Relaxed structures from a DFT study of Sn on Ge's site at the 90° Shockley partial in Ge (Fd-3m)

They can include metastable forms and reference structures, such as a clean host or a free molecule. Learned potentials proposed many of the starting structures, and made any amorphous part.

The defect in the dipole's cell (Ge575Sn), relaxed in r2SCAN:
576
Lattice="19.6782 -19.7375 0.0104 21.9969 19.7375 -0.0297 0 0 16.0607" pbc="T T T"
Ge 20.508 -16.854 0.015
Ge 22.788 -16.016 0.013
Ge 15.741 -13.561 0.011
Ge 22.696 -13.558 0.009
Ge 18.058 -12.733 0.013
Ge 24.974 -12.692 0.007
Ge 11.007 -10.297 0.014
Ge 18.025 -10.266 0.009
Ge 24.947 -10.25 0.003
Ge 20.346 -9.447 0.007
Ge 20.376 -6.985 0.008
Ge 27.268 -6.995 -0.005
Ge 15.733 -6.158 0.002
Ge 22.701 -6.161 0.004
Ge 29.575 -6.196 0.018
Ge 8.611 -6.143 0.008
Ge 29.61 -3.752 0.027
Ge 36.332 -3.811 -0.014
Ge 15.834 -3.689 0.002
Ge 22.805 -3.7 0.005
Ge 3.829 -2.875 0.02
Ge 18.207 -2.879 0.002
Ge 25.137 -2.876 -0.004
Ge 18.521 -0.426 0.009
Ge 1.129 0.416 0.032
Ge 20.855 0.418 -0.011
Ge 35.559 2.82 0.01
Ge 7.672 2.918 -0.005
Ge 21.146 2.87 0.001
Ge 14.355 3.018 0.016
Ge 23.491 3.703 0
Ge 37.852 3.709 0.005
Ge 16.657 3.763 0.003
Ge 30.632 6.114 0.031
Ge 16.719 6.199 0.006
Ge 23.604 6.165 -0.001
Ge 32.997 6.932 -0.012
Ge 19.024 7.004 -0.001
Ge 25.945 6.978 0.002
Ge 25.979 9.447 -0.002
Ge 12.158 9.455 -0.013
Ge 19.047 9.452 0.002
Ge 14.459 10.25 0.023
Ge 21.349 10.281 -0.007
Ge 28.313 10.264 0.009
Ge 21.315 12.738 -0.009
Ge 28.288 12.742 -0.005
Ge 16.724 13.495 -0.012
Ge 23.619 13.565 -0.011
Ge 23.523 16.026 -0.013
Ge 18.899 16.831 -0.014
Ge 3.495 -0.412 0.082
Ge 7.95 0.45 0.071
Ge 30.535 3.627 0.13
Ge 14.435 12.681 0.058
Ge 31.925 -3.015 0.168
Ge 13.923 0.641 0.274
Ge 32.49 -0.684 0.704
Ge 11.604 0.648 1.304
Ge 34.802 -0.646 1.729
Ge 11.041 3.001 1.84
Ge 12.198 -6.082 1.943
Ge 12.233 -3.577 1.874
Ge 24.336 0.407 1.939
Ge 8.716 7.067 1.937
Ge 17.063 -16.853 2.028
Ge 19.352 -16.012 2.027
Ge 19.239 -13.555 2.018
Ge 26.125 -13.526 1.998
Ge 14.506 -12.794 2.016
Ge 21.54 -12.729 2.015
Ge 14.503 -10.297 2.009
Ge 21.505 -10.272 2.011
Ge 28.376 -10.249 1.982
Ge 16.842 -9.462 2.019
Ge 30.69 -9.497 2.003
Ge 9.837 -9.435 2.025
Ge 23.808 -9.437 2.012
Ge 30.684 -7.079 2.01
Ge 16.876 -6.982 2.021
Ge 23.835 -6.986 2.011
Ge 9.844 -6.925 2.011
Ge 19.221 -6.169 2.017
Ge 26.145 -6.168 2.004
Ge 5.033 -3.686 2.034
Ge 19.327 -3.702 2.021
Ge 26.237 -3.714 2.006
Ge 35.228 -3.034 2.012
Ge 21.676 -2.875 2.01
Ge 28.55 -2.913 2.043
Ge 7.355 -2.825 2.043
Ge 14.678 -2.816 1.987
Ge 28.806 -0.45 1.96
Ge 21.965 -0.42 1.991
Ge 17.491 0.423 2.039
Ge 39.374 0.419 1.989
Ge 4.266 2.888 2.014
Ge 17.714 2.879 2.015
Ge 24.635 2.862 2.003
Ge 34.171 3.531 1.991
Ge 20.035 3.704 2.011
Ge 27.019 3.651 2.005
Ge 6.51 3.77 1.98
Ge 13.269 3.897 1.997
Ge 27.12 6.133 2
Ge 34.161 6.053 1.991
Ge 20.142 6.161 2.007
Ge 13.297 6.302 2.011
Ge 29.479 6.944 2.049
Ge 15.607 7.032 2.014
Ge 22.461 6.995 2.005
Ge 29.5 9.442 2.021
Ge 15.611 9.458 2.027
Ge 22.497 9.457 2.004
Ge 17.904 10.275 2.01
Ge 24.818 10.282 2.002
Ge 17.868 12.718 2.01
Ge 24.794 12.749 2
Ge 20.153 13.554 2.001
Ge 27.114 13.584 2.002
Ge 20.054 16.004 1.994
Ge 22.332 16.847 1.993
Ge 22.021 19.309 2.004
Ge 32.976 -6.298 2.109
Ge 15.177 -0.385 2.085
Ge 4.67 0.437 2.088
Ge 31.701 2.765 2.133
Ge 32.965 -3.88 2.172
Ge 7.084 -0.354 2.196
Ge 31.101 0.351 2.411
Ge 11.74 -0.357 3.607
Ge 35.763 0.348 3.828
Ge 11.13 -2.765 3.909
Ge 38.178 -0.44 3.936
Ge 27.663 0.382 3.939
Ge 9.887 3.854 3.861
Ge 9.872 6.277 3.921
Ge 20.52 -16.849 4.033
Ge 22.797 -16.007 4.033
Ge 15.728 -13.584 4.019
Ge 22.693 -13.557 4.023
Ge 18.049 -12.75 4.022
Ge 24.979 -12.726 4.017
Ge 11.005 -10.303 4.026
Ge 18.022 -10.283 4.02
Ge 24.94 -10.283 4.015
Ge 20.344 -9.459 4.019
Ge 27.232 -9.465 3.998
Ge 13.334 -9.429 4.008
Ge 20.377 -6.998 4.018
Ge 27.235 -7.038 4.01
Ge 13.351 -6.924 3.985
Ge 29.545 -6.308 4.014
Ge 22.697 -6.166 4.017
Ge 8.682 -6.054 4.03
Ge 15.713 -6.131 4.026
Ge 29.572 -3.902 4.027
Ge 36.339 -3.779 4.047
Ge 22.801 -3.709 4.013
Ge 15.788 -3.649 4.034
Ge 8.67 -3.532 4.023
Ge 3.799 -2.884 4.031
Ge 18.183 -2.864 4.029
Ge 25.124 -2.884 4.009
Ge 3.477 -0.421 4.037
Ge 25.348 -0.427 3.985
Ge 1.152 0.426 4.012
Ge 20.871 0.415 4.034
Ge 28.156 2.814 4.037
Ge 35.486 2.821 3.973
Ge 14.289 2.907 3.981
Ge 21.153 2.871 4.017
Ge 7.622 3.017 4.014
Ge 16.601 3.709 4.017
Ge 23.497 3.701 4.009
Ge 37.811 3.683 3.987
Ge 16.696 6.162 4.02
Ge 23.615 6.168 4.008
Ge 32.996 6.923 4.009
Ge 19.005 6.981 4.013
Ge 25.96 6.985 4.004
Ge 12.159 7.071 4.015
Ge 19.036 9.432 4.012
Ge 12.153 9.489 4.023
Ge 25.998 9.465 4.005
Ge 14.468 10.236 4.045
Ge 21.337 10.27 4.012
Ge 28.335 10.306 4.017
Ge 21.305 12.727 4.009
Ge 28.335 12.8 4.007
Ge 16.721 13.517 4.028
Ge 23.607 13.555 4.005
Ge 23.503 16.012 4
Ge 18.903 16.845 4
Ge 18.499 -0.411 4.087
Ge 14.033 0.445 4.063
Ge 30.64 6.082 4.08
Ge 14.453 12.656 4.082
Ge 31.803 -3.009 4.183
Ge 30.604 3.574 4.16
Ge 8.05 0.629 4.3
Ge 31.239 -0.655 4.716
Ge 10.359 0.64 5.342
Ge 28.918 -0.645 5.748
Ge 39.351 0.41 5.942
Ge 10.92 2.982 5.87
Ge 17.018 -16.864 6.031
Ge 19.322 -16.027 6.035
Ge 19.225 -13.567 6.033
Ge 26.124 -13.509 6.039
Ge 14.553 -12.743 6.026
Ge 21.529 -12.741 6.032
Ge 14.526 -10.264 6.013
Ge 21.493 -10.284 6.03
Ge 28.385 -10.258 6.001
Ge 23.796 -9.457 6.022
Ge 30.685 -9.462 6.038
Ge 9.836 -9.443 6.035
Ge 16.86 -9.447 6.025
Ge 16.891 -6.978 6.022
Ge 23.817 -7.009 6.025
Ge 30.68 -7.041 6.046
Ge 9.843 -6.937 6.033
Ge 19.233 -6.167 6.024
Ge 26.122 -6.204 6.018
Ge 12.191 -6.091 6.009
Ge 26.183 -3.768 6.021
Ge 5.014 -3.704 6.028
Ge 19.342 -3.706 6.023
Ge 12.22 -3.588 5.984
Ge 28.486 -3.023 6.008
Ge 21.689 -2.874 6.022
Ge 35.172 -2.924 6.029
Ge 7.318 -2.821 6.019
Ge 34.895 -0.454 5.953
Ge 21.984 -0.422 6.034
Ge 24.318 0.423 6.015
Ge 4.276 2.901 6.027
Ge 17.696 2.872 6.028
Ge 24.626 2.876 6.021
Ge 13.23 3.741 5.998
Ge 20.024 3.697 6.019
Ge 26.999 3.687 6.02
Ge 34.315 3.662 6.021
Ge 6.524 3.794 6.042
Ge 34.229 6.14 6.012
Ge 13.265 6.187 6.007
Ge 20.137 6.158 6.02
Ge 27.106 6.158 6.02
Ge 8.733 7.047 5.956
Ge 15.573 6.985 6.03
Ge 22.461 6.986 6.015
Ge 15.595 9.423 6.048
Ge 22.496 9.448 6.016
Ge 29.494 9.456 6.028
Ge 17.895 10.244 6.021
Ge 24.816 10.27 6.013
Ge 17.871 12.686 6.019
Ge 24.787 12.737 6.01
Ge 20.149 13.555 6.015
Ge 27.104 13.57 6.011
Ge 20.059 16.013 6.011
Ge 22.34 16.853 6.009
Ge 22.039 19.32 5.982
Ge 32.979 -6.27 6.09
Ge 32.955 -3.847 6.144
Ge 14.632 -2.816 6.067
Ge 6.804 -0.383 6.129
Ge 4.503 0.434 6.068
Ge 17.318 0.427 6.096
Ge 31.99 2.799 6.133
Ge 29.461 6.966 6.051
Ge 14.892 -0.348 6.203
Ge 32.614 0.385 6.432
Ge 10.228 -0.389 7.62
Ge 10.851 -2.802 7.916
Ge 27.948 0.343 7.852
Ge 36.041 0.38 7.927
Ge 9.889 3.842 7.912
Ge 20.512 -16.853 8.041
Ge 22.791 -16.015 8.041
Ge 15.736 -13.564 8.041
Ge 22.697 -13.557 8.039
Ge 18.055 -12.736 8.043
Ge 24.976 -12.691 8.036
Ge 11.007 -10.296 8.045
Ge 18.022 -10.268 8.039
Ge 24.948 -10.249 8.033
Ge 13.344 -9.455 8.023
Ge 20.344 -9.449 8.037
Ge 27.25 -9.432 8.008
Ge 13.377 -6.966 8
Ge 20.375 -6.986 8.038
Ge 27.27 -6.992 8.025
Ge 15.732 -6.159 8.032
Ge 22.7 -6.163 8.034
Ge 29.577 -6.192 8.048
Ge 8.611 -6.142 8.038
Ge 36.324 -3.799 8.012
Ge 8.528 -3.666 8.028
Ge 15.833 -3.69 8.032
Ge 22.805 -3.701 8.034
Ge 18.206 -2.88 8.032
Ge 25.137 -2.877 8.026
Ge 18.52 -0.427 8.039
Ge 25.521 -0.433 7.958
Ge 38.345 -0.436 7.986
Ge 20.853 0.417 8.019
Ge 28.201 2.812 7.983
Ge 35.525 2.819 8.033
Ge 7.674 2.919 8.025
Ge 21.14 2.87 8.028
Ge 14.354 3.018 8.047
Ge 23.483 3.704 8.024
Ge 37.829 3.707 8.025
Ge 16.656 3.763 8.035
Ge 30.647 6.09 8.041
Ge 16.718 6.198 8.038
Ge 23.603 6.165 8.027
Ge 9.865 6.263 7.965
Ge 32.997 6.935 8.017
Ge 12.163 7.036 8.009
Ge 19.023 7.004 8.029
Ge 25.944 6.98 8.027
Ge 25.978 9.449 8.025
Ge 12.159 9.456 8.017
Ge 19.047 9.451 8.032
Ge 21.349 10.282 8.024
Ge 28.31 10.272 8.033
Ge 21.315 12.739 8.022
Ge 28.286 12.747 8.022
Ge 16.721 13.504 8.016
Ge 23.619 13.567 8.019
Ge 23.524 16.027 8.017
Ge 18.896 16.834 8.016
Ge 29.612 -3.747 8.057
Ge 3.829 -2.874 8.051
Ge 3.496 -0.411 8.112
Ge 1.131 0.417 8.061
Ge 7.95 0.45 8.102
Ge 30.617 3.584 8.05
Ge 14.459 10.25 8.053
Ge 14.435 12.682 8.087
Ge 31.923 -2.987 8.185
Ge 13.923 0.641 8.305
Ge 32.486 -0.644 8.713
Ge 11.603 0.649 9.335
Ge 34.797 -0.634 9.756
Ge 12.234 -3.576 9.904
Ge 11.041 3.001 9.872
Ge 17.065 -16.852 10.042
Ge 19.353 -16.011 10.048
Ge 19.239 -13.554 10.046
Ge 26.125 -13.526 10.029
Ge 14.507 -12.793 10.048
Ge 21.541 -12.729 10.044
Ge 14.503 -10.296 10.04
Ge 21.505 -10.272 10.041
Ge 28.376 -10.248 10.013
Ge 16.842 -9.462 10.049
Ge 30.69 -9.496 10.033
Ge 23.807 -9.437 10.042
Ge 30.683 -7.078 10.04
Ge 23.835 -6.986 10.041
Ge 9.844 -6.925 10.041
Ge 19.221 -6.169 10.047
Ge 26.145 -6.168 10.034
Ge 12.198 -6.081 9.972
Ge 26.237 -3.715 10.036
Ge 35.223 -3.024 10.042
Ge 21.677 -2.875 10.039
Ge 14.678 -2.816 10.017
Ge 28.812 -0.451 9.991
Ge 21.966 -0.42 10.02
Ge 24.338 0.407 9.966
Ge 39.373 0.419 10.016
Ge 4.266 2.888 10.044
Ge 17.714 2.879 10.046
Ge 24.637 2.862 10.015
Ge 34.172 3.534 10.031
Ge 20.035 3.704 10.041
Ge 27.021 3.653 10.001
Ge 6.51 3.77 10.01
Ge 13.269 3.897 10.028
Ge 27.12 6.135 10.021
Ge 34.162 6.055 10.02
Ge 20.142 6.161 10.037
Ge 13.297 6.302 10.041
Ge 15.607 7.032 10.045
Ge 22.461 6.995 10.034
Ge 8.716 7.068 9.967
Ge 29.501 9.443 10.035
Ge 22.497 9.457 10.034
Ge 17.904 10.276 10.038
Ge 24.818 10.283 10.031
Ge 17.867 12.718 10.036
Ge 24.794 12.749 10.03
Ge 20.153 13.554 10.031
Ge 27.114 13.584 10.032
Ge 20.054 16.005 10.021
Ge 22.332 16.847 10.022
Ge 22.02 19.31 10.031
Ge 9.838 -9.434 10.053
Ge 16.876 -6.982 10.052
Ge 32.972 -6.289 10.132
Ge 5.033 -3.686 10.064
Ge 19.328 -3.702 10.051
Ge 28.55 -2.913 10.073
Ge 7.356 -2.825 10.073
Ge 15.177 -0.385 10.115
Ge 4.67 0.437 10.118
Ge 17.49 0.423 10.069
Ge 31.701 2.764 10.116
Ge 29.479 6.945 10.052
Ge 15.611 9.459 10.057
Ge 32.959 -3.868 10.188
Ge 7.084 -0.354 10.227
Ge 31.107 0.352 10.451
Ge 11.74 -0.357 11.638
Ge 11.13 -2.765 11.94
Ge 35.768 0.348 11.859
Ge 9.886 3.854 11.892
Ge 15.734 -13.579 12.048
Ge 24.978 -12.728 12.047
Ge 24.938 -10.285 12.045
Ge 20.346 -9.457 12.049
Ge 27.23 -9.468 12.028
Ge 13.335 -9.426 12.038
Ge 20.379 -6.996 12.049
Ge 27.231 -7.042 12.04
Ge 13.351 -6.922 12.015
Ge 29.54 -6.314 12.045
Ge 22.698 -6.165 12.047
Ge 22.803 -3.708 12.043
Ge 25.125 -2.883 12.039
Ge 25.35 -0.426 12.014
Ge 38.181 -0.44 11.964
Ge 1.15 0.425 12.041
Ge 27.664 0.382 11.965
Ge 28.116 2.823 12.042
Ge 35.526 2.826 11.991
Ge 14.291 2.907 12.012
Ge 21.159 2.871 12.044
Ge 7.621 3.017 12.044
Ge 16.603 3.71 12.049
Ge 23.506 3.7 12.031
Ge 37.838 3.688 12.006
Ge 23.617 6.167 12.035
Ge 9.872 6.277 11.951
Ge 32.998 6.923 12.038
Ge 19.006 6.981 12.043
Ge 25.961 6.983 12.029
Ge 12.159 7.071 12.045
Ge 19.036 9.432 12.041
Ge 25.999 9.463 12.033
Ge 21.338 10.27 12.042
Ge 28.338 10.299 12.041
Ge 21.306 12.727 12.039
Ge 28.336 12.795 12.035
Ge 23.607 13.554 12.035
Ge 23.503 16.012 12.029
Ge 18.905 16.845 12.028
Ge 20.517 -16.849 12.06
Ge 22.794 -16.008 12.061
Ge 22.692 -13.558 12.053
Ge 18.054 -12.746 12.051
Ge 11.006 -10.303 12.057
Ge 18.025 -10.28 12.05
Ge 8.682 -6.055 12.06
Ge 15.714 -6.129 12.057
Ge 29.565 -3.911 12.058
Ge 36.343 -3.786 12.07
Ge 15.789 -3.648 12.064
Ge 8.67 -3.533 12.053
Ge 3.799 -2.885 12.061
Ge 18.184 -2.863 12.059
Ge 3.476 -0.421 12.067
Ge 18.5 -0.41 12.116
Ge 14.034 0.445 12.094
Ge 20.872 0.416 12.063
Ge 30.521 3.622 12.073
Ge 30.626 6.11 12.088
Ge 16.696 6.163 12.051
Ge 12.152 9.489 12.052
Ge 14.466 10.241 12.072
Ge 14.45 12.662 12.108
Ge 16.722 13.513 12.053
Ge 31.797 -3.029 12.205
Ge 8.049 0.629 12.33
Ge 31.246 -0.683 12.746
Ge 10.359 0.64 13.372
Ge 28.923 -0.637 13.779
Ge 10.92 2.981 13.9
Ge 28.384 -10.259 14.031
Ge 14.537 -10.247 14.043
Ge 26.123 -6.203 14.048
Ge 12.192 -6.091 14.039
Ge 12.22 -3.588 14.015
Ge 28.488 -3.018 14.039
Ge 7.317 -2.822 14.05
Ge 34.93 -0.489 13.984
Ge 24.319 0.424 14.043
Ge 39.352 0.409 13.973
Ge 13.23 3.742 14.028
Ge 20.032 3.697 14.049
Ge 34.433 3.702 14.044
Ge 13.265 6.187 14.037
Ge 34.254 6.164 14.042
Ge 8.732 7.046 13.987
Ge 22.464 6.984 14.045
Ge 22.497 9.446 14.046
Ge 24.819 10.267 14.044
Ge 17.871 12.684 14.047
Ge 24.788 12.734 14.04
Ge 20.149 13.554 14.044
Ge 27.106 13.564 14.041
Ge 20.06 16.012 14.041
Ge 22.34 16.852 14.039
Ge 22.04 19.319 14.012
Ge 17.025 -16.864 14.062
Ge 19.326 -16.027 14.066
Ge 19.226 -13.566 14.064
Ge 26.123 -13.51 14.069
Ge 14.569 -12.72 14.056
Ge 21.53 -12.741 14.062
Ge 21.493 -10.283 14.06
Ge 23.797 -9.456 14.053
Ge 30.684 -9.463 14.068
Ge 9.836 -9.444 14.066
Ge 16.868 -9.437 14.055
Ge 16.896 -6.971 14.052
Ge 23.817 -7.008 14.055
Ge 30.68 -7.043 14.076
Ge 9.843 -6.938 14.064
Ge 32.98 -6.27 14.121
Ge 19.236 -6.163 14.055
Ge 26.184 -3.766 14.052
Ge 5.015 -3.708 14.058
Ge 19.344 -3.702 14.054
Ge 21.691 -2.872 14.053
Ge 35.187 -2.948 14.059
Ge 14.633 -2.815 14.098
Ge 21.985 -0.42 14.064
Ge 4.501 0.433 14.098
Ge 17.319 0.428 14.126
Ge 4.272 2.901 14.058
Ge 17.701 2.872 14.059
Ge 24.626 2.877 14.051
Ge 26.995 3.692 14.05
Ge 6.521 3.793 14.073
Ge 20.14 6.158 14.05
Ge 27.102 6.162 14.05
Ge 15.572 6.987 14.059
Ge 29.457 6.966 14.082
Ge 15.594 9.426 14.076
Ge 29.494 9.455 14.059
Ge 17.896 10.243 14.051
Ge 32.958 -3.849 14.173
Ge 6.803 -0.384 14.159
Ge 14.893 -0.347 14.233
Sn 31.973 2.8 14.152
Ge 32.654 0.27 14.477
Ge 10.228 -0.39 15.65
Ge 10.851 -2.802 15.946
Ge 27.943 0.347 15.885
Ge 9.888 3.842 15.942
Ge 27.249 -9.434 16.039
Ge 13.377 -6.964 16.031
Ge 25.518 -0.431 15.989
Ge 38.35 -0.438 16.02
Ge 36.047 0.374 15.961
Ge 28.162 2.819 16.038
Ge 9.864 6.263 15.996
Ge 12.163 7.035 16.039
Ge 13.345 -9.453 16.054
Ge 8.528 -3.667 16.058
